Relaxed structures: Pnma Ni2Si(001) on P63/mmc Ti2AlC(0001)

6 cells of Ni2Si(001) on 14 of Ti2AlC(0001), with [110] along [11-20]; the film is strained by +4.7% and −1.1% in the plane and −1.3% along its normal. The learned potential PET-MAD placed the film on the substrate, for up to three pairs of terminations. DFT then relaxed up to 6 Å on each side of the interface, with the rest of the substrate held and the rest of the film rigid, and the same atoms of each slab alone.

The interface (28 Al, 28 C, 96 Ni, 48 Si and 56 Ti atoms), relaxed in r2SCAN+rVV10:
256
Lattice="-6.104 0 0 1.526 -18.5018 0 0 0 40.32" pbc="T T F"
Al -4.572 -16.742 7.184
Al -1.52 -16.742 7.184
Al -3.046 -14.099 7.184
Al 0.006 -14.099 7.184
Al -4.572 -11.456 7.184
Al -1.52 -11.456 7.184
Al -3.046 -8.812 7.184
Al 0.006 -8.812 7.184
Al -4.572 -6.169 7.184
Al -1.52 -6.169 7.184
Al -3.046 -3.526 7.184
Al 0.006 -3.526 7.184
Al -4.572 -0.883 7.184
Al -1.52 -0.883 7.184
Ti -3.051 -17.621 9.417
Ti 0.001 -17.621 9.417
Ti -4.577 -14.978 9.417
Ti -1.525 -14.978 9.417
Ti -3.051 -12.335 9.417
Ti 0.001 -12.335 9.417
Ti -4.577 -9.692 9.417
Ti -1.525 -9.692 9.417
Ti -3.051 -7.049 9.417
Ti 0.001 -7.049 9.417
Ti -4.577 -4.406 9.417
Ti -1.525 -4.406 9.417
Ti -3.051 -1.763 9.417
Ti 0.001 -1.763 9.417
C -3.051 -15.859 10.581
C 0.001 -15.859 10.581
C -4.577 -13.216 10.581
C -1.525 -13.216 10.581
C -3.051 -10.573 10.581
C 0.001 -10.573 10.581
C -4.577 -7.93 10.581
C -1.525 -7.93 10.581
C -3.051 -5.287 10.581
C 0.001 -5.287 10.581
C -4.577 -2.644 10.581
C -1.525 -2.644 10.581
C -6.103 -0.001 10.581
C -3.051 -0.001 10.581
Ti -4.577 -16.74 11.727
Ti -1.525 -16.74 11.727
Ti -3.051 -14.097 11.727
Ti 0.001 -14.097 11.727
Ti -4.577 -11.454 11.727
Ti -1.525 -11.454 11.727
Ti -3.051 -8.811 11.727
Ti 0.001 -8.811 11.727
Ti -4.577 -6.168 11.727
Ti -1.525 -6.168 11.727
Ti -3.051 -3.525 11.727
Ti 0.001 -3.525 11.727
Ti -4.577 -0.881 11.727
Ti -1.525 -0.881 11.727
Al -3.052 -17.621 13.976
Al 0 -17.621 13.976
Al -4.578 -14.978 13.976
Al -1.526 -14.978 13.976
Al -3.052 -12.335 13.976
Al 0 -12.335 13.976
Al -4.578 -9.691 13.976
Al -1.526 -9.691 13.976
Al -3.052 -7.048 13.976
Al 0 -7.048 13.976
Al -4.578 -4.405 13.976
Al -1.526 -4.405 13.976
Al -3.052 -1.762 13.976
Al 0 -1.762 13.976
Ti -1.499 -16.732 16.245
Ti -3.036 -14.092 16.176
Ti 0.024 -14.104 16.18
Ti -4.571 -11.447 16.21
Ti -1.511 -11.445 16.193
Ti -4.572 -16.726 16.25
Ti -3.089 -8.825 16.257
Ti -0.02 -8.826 16.281
Ti -4.645 -6.212 16.271
Ti -1.558 -6.199 16.277
Ti -3.037 -3.512 16.282
Ti -0.022 -3.514 16.279
Ti -4.539 -0.852 16.288
Ti -1.499 -0.862 16.295
C -3.036 -15.809 17.343
C -4.54 -13.217 17.284
C -1.508 -13.21 17.285
C -1.487 -18.461 17.427
C -4.549 -18.448 17.421
C 0.014 -15.831 17.384
C -3.061 -10.591 17.361
C 0.019 -10.611 17.363
C -1.558 -7.967 17.401
C -3.105 -5.312 17.367
C -0.073 -5.326 17.435
C -4.549 -2.62 17.417
C -1.495 -2.637 17.446
C -4.643 -7.985 17.452
Ti -4.579 -14.904 18.506
Ti -1.513 -14.895 18.482
Ti -3.001 -12.35 18.472
Ti 0.035 -12.419 18.454
Ti -1.537 -9.783 18.518
Ti -3.142 -7.11 18.526
Ti -4.658 -4.445 18.474
Ti -3.025 -17.497 18.558
Ti 0.02 -17.537 18.613
Ti -4.581 -9.767 18.641
Ti -1.604 -4.489 18.608
Ti -2.973 -1.734 18.624
Ti 0.091 -1.688 18.573
Ti -0.092 -7.117 18.723
Ni -1.768 -18.418 20.409
Ni -4.282 -5.782 20.393
Ni -0.892 -2.902 20.35
Ni -0.457 -11.493 20.478
Ni -2.27 -8.594 20.486
Ni -3.604 -15.119 20.623
Ni -2.062 -13.391 20.6
Si -1.636 -16.119 20.692
Si -4.374 -12.742 20.653
Si -0.145 -9.333 20.732
Si -2.135 -6.36 20.749
Si -1.157 -0.647 20.697
Ni -2.708 -11.016 20.761
Si -4.771 -3.471 20.826
Ni 0.101 -14.501 20.883
Ni -4.002 -17.605 21.027
Ni -4.479 -8.091 21.04
Ni -0.397 -5.101 21.111
Ni -3.027 -2.157 21.25
Ni -5.471 -1.575 21.918
Ni -0.222 -17.258 22.009
Ni -4.828 -10.876 21.99
Ni -2.993 -4.582 22.007
Ni -0.689 -7.59 22.054
Si -0.711 -12.674 22.343
Si -4.69 -15.798 22.406
Si -3.101 -9.471 22.399
Si -5.076 -6.287 22.455
Si -1.294 -3.261 22.487
Si -3.796 -0.22 22.503
Ni -2.432 -16.375 22.914
Ni -4.578 -13.451 22.86
Ni -0.917 -10.146 22.881
Ni -3 -7.118 22.906
Ni -5.29 -4.024 23.049
Ni -1.579 -1.019 23.053
Ni -2.75 -11.765 23.446
Ni -0.482 -14.83 23.515
Ni -4.279 -17.939 23.592
Ni -5.001 -8.643 23.564
Ni -1.143 -5.527 23.586
Ni -3.495 -2.475 23.648
Si -2.545 -14.006 24.125
Si -4.839 -10.948 24.239
Si -5.6 -1.702 24.248
Si -0.266 -17.082 24.274
Si -1.022 -7.868 24.261
Si -3.273 -4.781 24.263
Ni -4.285 -15.482 24.593
Ni -0.521 -12.425 24.567
Ni -2.77 -9.326 24.609
Ni -5.03 -6.231 24.655
Ni -1.226 -3.144 24.671
Ni -3.519 -0.047 24.662
Ni -1.856 -15.87 25.405
Ni -4.142 -12.839 25.375
Ni -0.332 -9.765 25.403
Ni -2.605 -6.662 25.426
Ni -4.896 -3.576 25.467
Ni -1.084 -0.483 25.456
Si -3.625 -17.389 25.762
Si 0.19 -14.306 25.762
Si -2.099 -11.222 25.762
Si -4.388 -8.139 25.762
Si -0.573 -5.055 25.762
Si -2.862 -1.971 25.762
Ni 0.397 -16.554 26.456
Ni -1.892 -13.47 26.456
Ni -4.181 -10.387 26.456
Ni -0.366 -7.303 26.456
Ni -2.655 -4.22 26.456
Ni -4.944 -1.136 26.456
Ni -1.508 -18.101 27.02
Ni -3.797 -15.017 27.02
Ni 0.018 -11.934 27.02
Ni -2.271 -8.85 27.02
Ni -4.56 -5.766 27.02
Ni -0.745 -2.683 27.02
Si -1.718 -15.851 27.714
Si -4.007 -12.768 27.714
Si -0.192 -9.684 27.714
Si -2.481 -6.601 27.714
Si -4.77 -3.517 27.714
Si -0.955 -0.433 27.714
Ni -3.763 -17.437 28.041
Ni 0.052 -14.353 28.041
Ni -2.237 -11.27 28.041
Ni -4.526 -8.186 28.041
Ni -0.711 -5.102 28.041
Ni -3 -2.019 28.041
Ni -0.095 -17.034 28.875
Ni -2.384 -13.95 28.875
Ni -4.673 -10.867 28.875
Ni -0.858 -7.783 28.875
Ni -3.147 -4.699 28.875
Ni -5.436 -1.616 28.875
Si -4.437 -15.554 29.234
Si -0.622 -12.47 29.234
Si -2.911 -9.387 29.234
Si -5.2 -6.303 29.234
Si -1.385 -3.219 29.234
Si -3.674 -0.136 29.234
Ni -2.346 -16.373 29.904
Ni -4.635 -13.29 29.904
Ni -0.82 -10.206 29.904
Ni -3.109 -7.122 29.904
Ni -5.398 -4.039 29.904
Ni -1.583 -0.955 29.904
Ni -4.241 -17.926 30.414
Ni -0.426 -14.843 30.414
Ni -2.715 -11.759 30.414
Ni -5.004 -8.675 30.414
Ni -1.189 -5.592 30.414
Ni -3.478 -2.508 30.414
Si -0.246 -17.127 31.125
Si -2.535 -14.043 31.125
Si -4.824 -10.96 31.125
Si -1.009 -7.876 31.125
Si -3.298 -4.793 31.125
Si -5.587 -1.709 31.125
Ni -4.261 -15.446 31.538
Ni -0.446 -12.363 31.538
Ni -2.735 -9.279 31.538
Ni -5.024 -6.196 31.538
Ni -1.209 -3.112 31.538
Ni -3.498 -0.028 31.538
Ni -1.874 -15.953 32.316
Ni -4.163 -12.869 32.316
Ni -0.348 -9.786 32.316
Ni -2.637 -6.702 32.316
Ni -4.926 -3.618 32.316
Ni -1.111 -0.535 32.316
Si -3.698 -17.451 32.657
Si 0.117 -14.367 32.657
Si -2.172 -11.283 32.657
Si -4.461 -8.2 32.657
Si -0.646 -5.116 32.657
Si -2.935 -2.033 32.657
Ni 0.382 -16.586 33.169
Ni -1.907 -13.502 33.169
Ni -4.196 -10.419 33.169
Ni -0.381 -7.335 33.169
Ni -2.67 -4.252 33.169
Ni -4.959 -1.168 33.169

The strained slab of Pnma Ni2Si(001) alone (96 Ni and 48 Si atoms), relaxed in r2SCAN+rVV10:
144
Lattice="-6.104 0 0 1.526 -18.5018 0 0 0 25.92" pbc="T T F"
Ni -1.557 -18.166 6.54
Ni -3.844 -15.081 6.539
Ni -0.028 -12 6.539
Ni -2.319 -8.913 6.537
Ni -4.607 -5.832 6.541
Ni -0.793 -2.748 6.537
Si -1.8 -15.932 7.017
Si -4.086 -12.847 7.016
Si -0.275 -9.766 7.016
Si -2.562 -6.68 7.016
Si -4.852 -3.598 7.016
Si -1.038 -0.515 7.016
Ni -3.826 -17.534 7.396
Ni -0.01 -14.45 7.396
Ni -2.297 -11.364 7.396
Ni -4.589 -8.283 7.396
Ni -0.772 -5.198 7.397
Ni -3.063 -2.115 7.396
Ni -0.099 -17.025 8.17
Ni -2.387 -13.941 8.17
Ni -4.676 -10.856 8.169
Ni -0.863 -7.775 8.17
Ni -3.15 -4.689 8.17
Ni -5.441 -1.607 8.169
Si -4.487 -15.614 8.571
Si -0.672 -12.53 8.571
Si -2.96 -9.445 8.57
Si -5.252 -6.364 8.572
Si -1.434 -3.278 8.57
Si -3.726 -0.196 8.571
Ni -2.367 -16.406 9.265
Ni -4.656 -13.322 9.265
Ni -0.84 -10.239 9.266
Ni -3.13 -7.154 9.265
Ni -5.418 -4.072 9.266
Ni -1.604 -0.987 9.266
Ni -4.294 -17.938 9.813
Ni -0.479 -14.854 9.813
Ni -2.768 -11.771 9.813
Ni -5.058 -8.686 9.813
Ni -1.242 -5.604 9.813
Ni -3.532 -2.519 9.813
Si -0.298 -17.133 10.466
Si -2.587 -14.049 10.466
Si -4.876 -10.966 10.465
Si -1.061 -7.882 10.466
Si -3.35 -4.798 10.466
Si -5.639 -1.715 10.466
Ni -4.333 -15.509 10.814
Ni -0.518 -12.426 10.814
Ni -2.808 -9.343 10.814
Ni -5.096 -6.258 10.815
Ni -1.282 -3.175 10.814
Ni -3.57 -0.091 10.815
Ni -1.883 -15.914 11.676
Ni -4.172 -12.831 11.676
Ni -0.357 -9.747 11.677
Ni -2.646 -6.663 11.676
Ni -4.935 -3.58 11.676
Ni -1.12 -0.496 11.677
Si -3.649 -17.394 11.982
Si 0.166 -14.31 11.982
Si -2.123 -11.227 11.982
Si -4.412 -8.143 11.982
Si -0.597 -5.059 11.982
Si -2.886 -1.976 11.982
Ni 0.373 -16.558 12.676
Ni -1.916 -13.475 12.676
Ni -4.205 -10.391 12.676
Ni -0.39 -7.308 12.676
Ni -2.679 -4.224 12.676
Ni -4.968 -1.14 12.676
Ni -1.532 -18.105 13.239
Ni -3.821 -15.022 13.239
Ni -0.006 -11.938 13.239
Ni -2.295 -8.855 13.239
Ni -4.584 -5.771 13.239
Ni -0.769 -2.687 13.239
Si -1.742 -15.856 13.934
Si -4.031 -12.772 13.934
Si -0.216 -9.689 13.934
Si -2.505 -6.605 13.934
Si -4.794 -3.521 13.934
Si -0.979 -0.438 13.934
Ni -3.787 -17.441 14.26
Ni 0.028 -14.358 14.26
Ni -2.261 -11.274 14.26
Ni -4.55 -8.191 14.26
Ni -0.735 -5.107 14.26
Ni -3.024 -2.023 14.26
Ni -0.119 -17.038 15.094
Ni -2.408 -13.955 15.094
Ni -4.697 -10.871 15.094
Ni -0.882 -7.788 15.094
Ni -3.171 -4.704 15.094
Ni -5.46 -1.62 15.094
Si -4.462 -15.558 15.454
Si -0.647 -12.475 15.454
Si -2.936 -9.391 15.454
Si -5.225 -6.307 15.454
Si -1.41 -3.224 15.454
Si -3.699 -0.14 15.454
Ni -2.37 -16.378 16.124
Ni -4.659 -13.294 16.124
Ni -0.844 -10.21 16.124
Ni -3.134 -7.127 16.124
Ni -5.422 -4.043 16.124
Ni -1.607 -0.96 16.124
Ni -4.265 -17.931 16.634
Ni -0.45 -14.847 16.634
Ni -2.739 -11.764 16.634
Ni -5.028 -8.68 16.634
Ni -1.213 -5.596 16.634
Ni -3.502 -2.513 16.634
Si -0.271 -17.132 17.344
Si -2.56 -14.048 17.344
Si -4.849 -10.964 17.344
Si -1.034 -7.881 17.344
Si -3.323 -4.797 17.344
Si -5.612 -1.714 17.344
Ni -4.285 -15.451 17.758
Ni -0.47 -12.367 17.758
Ni -2.759 -9.284 17.758
Ni -5.048 -6.2 17.758
Ni -1.233 -3.116 17.758
Ni -3.522 -0.033 17.758
Ni -1.898 -15.957 18.536
Ni -4.187 -12.874 18.536
Ni -0.372 -9.79 18.536
Ni -2.661 -6.707 18.536
Ni -4.95 -3.623 18.536
Ni -1.135 -0.539 18.536
Si -3.722 -17.455 18.876
Si 0.093 -14.372 18.876
Si -2.196 -11.288 18.876
Si -4.485 -8.204 18.876
Si -0.67 -5.121 18.876
Si -2.959 -2.037 18.876
Ni 0.358 -16.591 19.388
Ni -1.931 -13.507 19.388
Ni -4.22 -10.423 19.388
Ni -0.405 -7.34 19.388
Ni -2.694 -4.256 19.388
Ni -4.983 -1.173 19.388

The interface (28 Al, 28 C, 96 Ni, 48 Si and 56 Ti atoms), relaxed in r2SCAN+rVV10:
256
Lattice="-6.104 0 0 1.526 -18.5018 0 0 0 40.32" pbc="T T F"
Al -4.572 -16.742 7.242
Al -1.52 -16.742 7.242
Al -3.046 -14.099 7.242
Al 0.006 -14.099 7.242
Al -4.572 -11.456 7.242
Al -1.52 -11.456 7.242
Al -3.046 -8.812 7.242
Al 0.006 -8.812 7.242
Al -4.572 -6.169 7.242
Al -1.52 -6.169 7.242
Al -3.046 -3.526 7.242
Al 0.006 -3.526 7.242
Al -4.572 -0.883 7.242
Al -1.52 -0.883 7.242
Ti -3.051 -17.621 9.475
Ti 0.001 -17.621 9.475
Ti -4.577 -14.978 9.475
Ti -1.525 -14.978 9.475
Ti -3.051 -12.335 9.475
Ti 0.001 -12.335 9.475
Ti -4.577 -9.692 9.475
Ti -1.525 -9.692 9.475
Ti -3.051 -7.049 9.475
Ti 0.001 -7.049 9.475
Ti -4.577 -4.406 9.475
Ti -1.525 -4.406 9.475
Ti -3.051 -1.763 9.475
Ti 0.001 -1.763 9.475
C -3.051 -15.859 10.638
C 0.001 -15.859 10.638
C -4.577 -13.216 10.638
C -1.525 -13.216 10.638
C -3.051 -10.573 10.638
C 0.001 -10.573 10.638
C -4.577 -7.93 10.638
C -1.525 -7.93 10.638
C -3.051 -5.287 10.638
C 0.001 -5.287 10.638
C -4.577 -2.644 10.638
C -1.525 -2.644 10.638
C -6.103 -0.001 10.638
C -3.051 -0.001 10.638
Ti -4.577 -16.74 11.784
Ti -1.525 -16.74 11.784
Ti -3.051 -14.097 11.784
Ti 0.001 -14.097 11.784
Ti -4.577 -11.454 11.784
Ti -1.525 -11.454 11.784
Ti -3.051 -8.811 11.784
Ti 0.001 -8.811 11.784
Ti -4.577 -6.168 11.784
Ti -1.525 -6.168 11.784
Ti -3.051 -3.525 11.784
Ti 0.001 -3.525 11.784
Ti -4.577 -0.881 11.784
Ti -1.525 -0.881 11.784
Al -3.052 -17.621 14.033
Al 0 -17.621 14.033
Al -4.578 -14.978 14.033
Al -1.526 -14.978 14.033
Al -3.052 -12.335 14.033
Al 0 -12.335 14.033
Al -4.578 -9.691 14.033
Al -1.526 -9.691 14.033
Al -3.052 -7.048 14.033
Al 0 -7.048 14.033
Al -4.578 -4.405 14.033
Al -1.526 -4.405 14.033
Al -3.052 -1.762 14.033
Al 0 -1.762 14.033
Ti -1.527 -16.752 16.338
Ti -3.051 -14.107 16.301
Ti 0.01 -14.105 16.309
Ti -4.58 -11.452 16.284
Ti -1.505 -11.442 16.275
Ti -3.033 -8.797 16.28
Ti 0.002 -8.795 16.297
Ti -4.585 -6.175 16.286
Ti -1.499 -6.165 16.29
Ti -3.033 -3.524 16.27
Ti -0.017 -3.53 16.283
Ti -4.604 -0.861 16.323
Ti -1.527 -0.867 16.339
Ti -4.595 -16.765 16.359
C -4.577 -13.224 17.429
C -1.51 -13.212 17.443
C 0.009 -10.557 17.429
C -3.032 -10.544 17.415
C -4.576 -7.921 17.419
C -3.031 -5.281 17.416
C 0 -5.295 17.439
C -4.59 -2.665 17.374
C -1.524 -2.642 17.437
C -1.538 -18.489 17.498
C -3.042 -15.877 17.459
C -0.011 -15.868 17.483
C -1.499 -7.915 17.465
C -0.031 -0.025 17.518
Ti -3.03 -12.294 18.506
Ti -4.55 -9.663 18.542
Ti -3.023 -7.026 18.534
Ti -4.557 -4.412 18.518
Ti -3.104 -1.774 18.537
Ti -4.555 -15.026 18.616
Ti -1.533 -14.968 18.604
Ti -0.013 -12.323 18.607
Ti -1.514 -9.674 18.616
Ti -1.523 -4.386 18.623
Ti -3.084 -17.646 18.696
Ti 0.016 -7.044 18.691
Ti 0.033 -1.853 18.656
Ti -0.047 -17.611 18.761
Ni -4.927 -13.531 20.444
Ni -2.058 -16.439 20.545
Ni -1.251 -11.166 20.496
Ni -3.909 -7.868 20.513
Ni 0.205 -4.488 20.485
Ni -1.845 -1.822 20.484
Si -1.776 -6.139 20.647
Si -0.095 -15.492 20.74
Si 0.257 -9.286 20.671
Si -4.026 -3.024 20.674
Si -0.228 -0.339 20.75
Ni -4.39 -16.689 20.985
Si -3.113 -12.44 20.953
Ni -4.131 -0.683 21.05
Ni -3.491 -10.16 21.131
Ni -1.051 -13.443 21.33
Ni 0.249 -6.873 21.434
Ni -1.97 -3.96 21.493
Ni -1.66 -8.467 21.694
Ni -3.864 -5.474 21.759
Ni -0.552 -17.83 21.869
Ni 0.766 -11.534 21.946
Ni -3.142 -14.602 21.979
Ni 0.085 -2.412 21.959
Si -2.754 -16.984 22.619
Si 0.875 -13.879 22.7
Si -1.322 -10.654 22.66
Si -3.606 -7.612 22.713
Si 0.166 -4.679 22.713
Si -2.036 -1.539 22.682
Ni -0.897 -15.456 22.9
Ni 0.691 -9.107 22.888
Ni -1.676 -6.128 22.95
Ni -4.527 -18.46 22.982
Ni -3.844 -3.027 22.955
Ni -3.091 -12.184 23.094
Ni -4.517 -15.838 23.731
Ni -2.989 -9.571 23.743
Ni -0.675 -12.6 23.789
Ni -5.283 -6.549 23.832
Ni -1.418 -3.435 23.829
Ni -3.658 -0.369 23.755
Si -0.139 -17.288 24.119
Si -2.403 -14.152 24.128
Si -4.765 -11.025 24.14
Si -0.973 -8.013 24.062
Si -3.218 -4.913 24.089
Si -5.433 -1.826 24.148
Ni -2.249 -16.421 24.816
Ni -4.527 -13.333 24.827
Ni -0.733 -10.196 24.831
Ni -5.271 -4.088 24.832
Ni -1.442 -1.004 24.844
Ni -3.004 -7.152 24.864
Ni -0.326 -14.88 25.332
Ni -4.123 -17.961 25.392
Ni -2.602 -11.781 25.426
Ni -4.899 -8.728 25.363
Ni -1.089 -5.626 25.369
Ni -3.371 -2.542 25.382
Si -4.347 -15.714 26.069
Si -0.532 -12.63 26.069
Si -2.821 -9.547 26.069
Si -5.11 -6.463 26.069
Si -1.295 -3.38 26.069
Si -3.584 -0.296 26.069
Ni -0.288 -17.301 26.398
Ni -2.577 -14.218 26.398
Ni -4.866 -11.134 26.398
Ni -1.051 -8.05 26.398
Ni -3.34 -4.967 26.398
Ni -5.629 -1.883 26.398
Ni -2.713 -16.872 27.245
Ni 1.102 -13.788 27.245
Ni -1.187 -10.704 27.245
Ni -3.476 -7.621 27.245
Ni 0.339 -4.537 27.245
Ni -1.95 -1.454 27.245
Si 1.346 -18.458 27.572
Si -0.943 -15.375 27.572
Si -3.232 -12.291 27.572
Si 0.583 -9.207 27.572
Si -1.706 -6.124 27.572
Si -3.995 -3.04 27.572
Ni 1.139 -16.21 28.266
Ni -1.15 -13.127 28.266
Ni -3.439 -10.043 28.266
Ni 0.376 -6.959 28.266
Ni -1.913 -3.876 28.266
Ni -4.202 -0.792 28.266
Ni -0.769 -17.75 28.785
Ni -3.058 -14.667 28.785
Ni 0.757 -11.583 28.785
Ni -1.532 -8.5 28.785
Ni -3.821 -5.416 28.785
Ni -0.006 -2.332 28.785
Si -2.822 -16.891 29.549
Si 0.993 -13.808 29.549
Si -1.296 -10.724 29.549
Si -3.585 -7.64 29.549
Si 0.23 -4.557 29.549
Si -2.059 -1.473 29.549
Ni 1.481 -18.397 29.832
Ni -0.808 -15.313 29.832
Ni -3.097 -12.229 29.832
Ni 0.718 -9.146 29.832
Ni -1.571 -6.062 29.832
Ni -3.86 -2.979 29.832
Ni -4.459 -15.714 30.654
Ni -0.644 -12.631 30.654
Ni -2.933 -9.547 30.654
Ni -5.222 -6.463 30.654
Ni -1.407 -3.38 30.654
Ni -3.696 -0.296 30.654
Si -0.163 -17.223 30.954
Si -2.452 -14.14 30.954
Si -4.741 -11.056 30.954
Si -0.926 -7.972 30.954
Si -3.215 -4.889 30.954
Si -5.504 -1.805 30.954
Ni -2.249 -16.378 31.852
Ni -4.538 -13.294 31.852
Ni -0.723 -10.21 31.852
Ni -3.012 -7.127 31.852
Ni -5.301 -4.043 31.852
Ni -1.486 -0.96 31.852
Ni -4.118 -17.898 32.212
Ni -0.303 -14.814 32.212
Ni -2.592 -11.73 32.212
Ni -4.881 -8.647 32.212
Ni -1.066 -5.563 32.212
Ni -3.355 -2.48 32.212
Si -4.331 -15.626 32.921
Si -0.516 -12.543 32.921
Si -2.805 -9.459 32.921
Si -5.094 -6.376 32.921
Si -1.279 -3.292 32.921
Si -3.568 -0.208 32.921
Ni -0.214 -17.185 33.107
Ni -2.503 -14.101 33.107
Ni -4.792 -11.018 33.107
Ni -0.977 -7.934 33.107
Ni -3.266 -4.851 33.107
Ni -5.555 -1.767 33.107

The strained slab of Pnma Ni2Si(001) alone (96 Ni and 48 Si atoms), relaxed in r2SCAN+rVV10:
144
Lattice="-6.104 0 0 1.526 -18.5018 0 0 0 25.6" pbc="T T F"
Ni -2.704 -16.928 6.495
Ni 1.111 -13.845 6.495
Ni -1.178 -10.761 6.495
Ni -3.467 -7.677 6.495
Ni 0.348 -4.594 6.495
Ni -1.941 -1.51 6.495
Si 1.386 -18.492 6.691
Si -0.903 -15.408 6.691
Si -3.192 -12.325 6.691
Si 0.623 -9.241 6.691
Si -1.666 -6.157 6.691
Si -3.955 -3.074 6.691
Ni 1.166 -16.232 7.378
Ni -1.123 -13.148 7.378
Ni -3.412 -10.065 7.378
Ni 0.403 -6.981 7.378
Ni -1.887 -3.897 7.378
Ni -4.175 -0.814 7.378
Ni -0.699 -17.762 7.77
Ni -2.988 -14.678 7.77
Ni 0.827 -11.595 7.77
Ni -1.462 -8.511 7.77
Ni -3.751 -5.427 7.77
Ni 0.064 -2.344 7.77
Si -2.833 -16.962 8.646
Si 0.982 -13.878 8.645
Si -1.307 -10.794 8.645
Si -3.596 -7.711 8.645
Si 0.219 -4.627 8.645
Si -2.07 -1.544 8.645
Ni 1.479 -18.444 8.966
Ni -0.81 -15.36 8.966
Ni -3.099 -12.276 8.966
Ni 0.716 -9.193 8.966
Ni -1.573 -6.109 8.966
Ni -3.862 -3.025 8.966
Ni -4.473 -15.788 9.771
Ni -0.659 -12.705 9.771
Ni -2.948 -9.622 9.771
Ni -5.236 -6.538 9.771
Ni -1.422 -3.454 9.771
Ni -3.711 -0.371 9.771
Si -0.155 -17.267 10.083
Si -2.444 -14.184 10.083
Si -4.733 -11.1 10.083
Si -0.918 -8.016 10.083
Si -3.207 -4.933 10.083
Si -5.497 -1.849 10.083
Ni -2.229 -16.423 10.801
Ni -4.518 -13.339 10.801
Ni -0.703 -10.255 10.801
Ni -2.992 -7.172 10.801
Ni -5.281 -4.088 10.801
Ni -1.466 -1.004 10.801
Ni -4.133 -17.967 11.372
Ni -0.317 -14.883 11.373
Ni -2.607 -11.8 11.373
Ni -4.896 -8.716 11.372
Ni -1.08 -5.632 11.373
Ni -3.369 -2.549 11.373
Si -4.344 -15.717 12.048
Si -0.529 -12.633 12.048
Si -2.818 -9.549 12.048
Si -5.107 -6.466 12.048
Si -1.292 -3.382 12.048
Si -3.581 -0.299 12.048
Ni -0.285 -17.304 12.377
Ni -2.574 -14.22 12.377
Ni -4.863 -11.137 12.377
Ni -1.048 -8.053 12.377
Ni -3.337 -4.969 12.377
Ni -5.626 -1.886 12.377
Ni -2.71 -16.874 13.225
Ni 1.105 -13.791 13.225
Ni -1.184 -10.707 13.225
Ni -3.473 -7.624 13.225
Ni 0.342 -4.54 13.225
Ni -1.947 -1.456 13.225
Si 1.349 -18.461 13.552
Si -0.94 -15.377 13.552
Si -3.229 -12.294 13.552
Si 0.586 -9.21 13.552
Si -1.703 -6.127 13.552
Si -3.992 -3.043 13.552
Ni 1.141 -16.213 14.246
Ni -1.148 -13.129 14.246
Ni -3.437 -10.046 14.246
Ni 0.378 -6.962 14.246
Ni -1.911 -3.878 14.246
Ni -4.2 -0.795 14.246
Ni -0.767 -17.753 14.764
Ni -3.056 -14.67 14.764
Ni 0.759 -11.586 14.764
Ni -1.53 -8.502 14.764
Ni -3.819 -5.419 14.764
Ni -0.004 -2.335 14.764
Si -2.82 -16.894 15.528
Si 0.995 -13.81 15.528
Si -1.294 -10.727 15.528
Si -3.583 -7.643 15.528
Si 0.232 -4.559 15.528
Si -2.057 -1.476 15.528
Ni 1.483 -18.399 15.811
Ni -0.806 -15.316 15.811
Ni -3.095 -12.232 15.811
Ni 0.72 -9.148 15.811
Ni -1.569 -6.065 15.811
Ni -3.858 -2.981 15.811
Ni -4.457 -15.717 16.633
Ni -0.642 -12.633 16.633
Ni -2.931 -9.55 16.633
Ni -5.22 -6.466 16.633
Ni -1.405 -3.382 16.633
Ni -3.694 -0.299 16.633
Si -0.161 -17.226 16.934
Si -2.45 -14.142 16.934
Si -4.739 -11.059 16.934
Si -0.924 -7.975 16.934
Si -3.213 -4.891 16.934
Si -5.502 -1.808 16.934
Ni -2.246 -16.38 17.831
Ni -4.535 -13.297 17.831
Ni -0.72 -10.213 17.831
Ni -3.009 -7.129 17.831
Ni -5.298 -4.046 17.831
Ni -1.483 -0.962 17.831
Ni -4.116 -17.9 18.192
Ni -0.301 -14.817 18.192
Ni -2.59 -11.733 18.192
Ni -4.879 -8.649 18.192
Ni -1.064 -5.566 18.192
Ni -3.353 -2.482 18.192
Si -4.329 -15.629 18.9
Si -0.514 -12.546 18.9
Si -2.803 -9.462 18.9
Si -5.092 -6.378 18.9
Si -1.277 -3.295 18.9
Si -3.566 -0.211 18.9
Ni -0.212 -17.188 19.086
Ni -2.501 -14.104 19.086
Ni -4.79 -11.021 19.086
Ni -0.975 -7.937 19.086
Ni -3.264 -4.853 19.086
Ni -5.553 -1.77 19.086
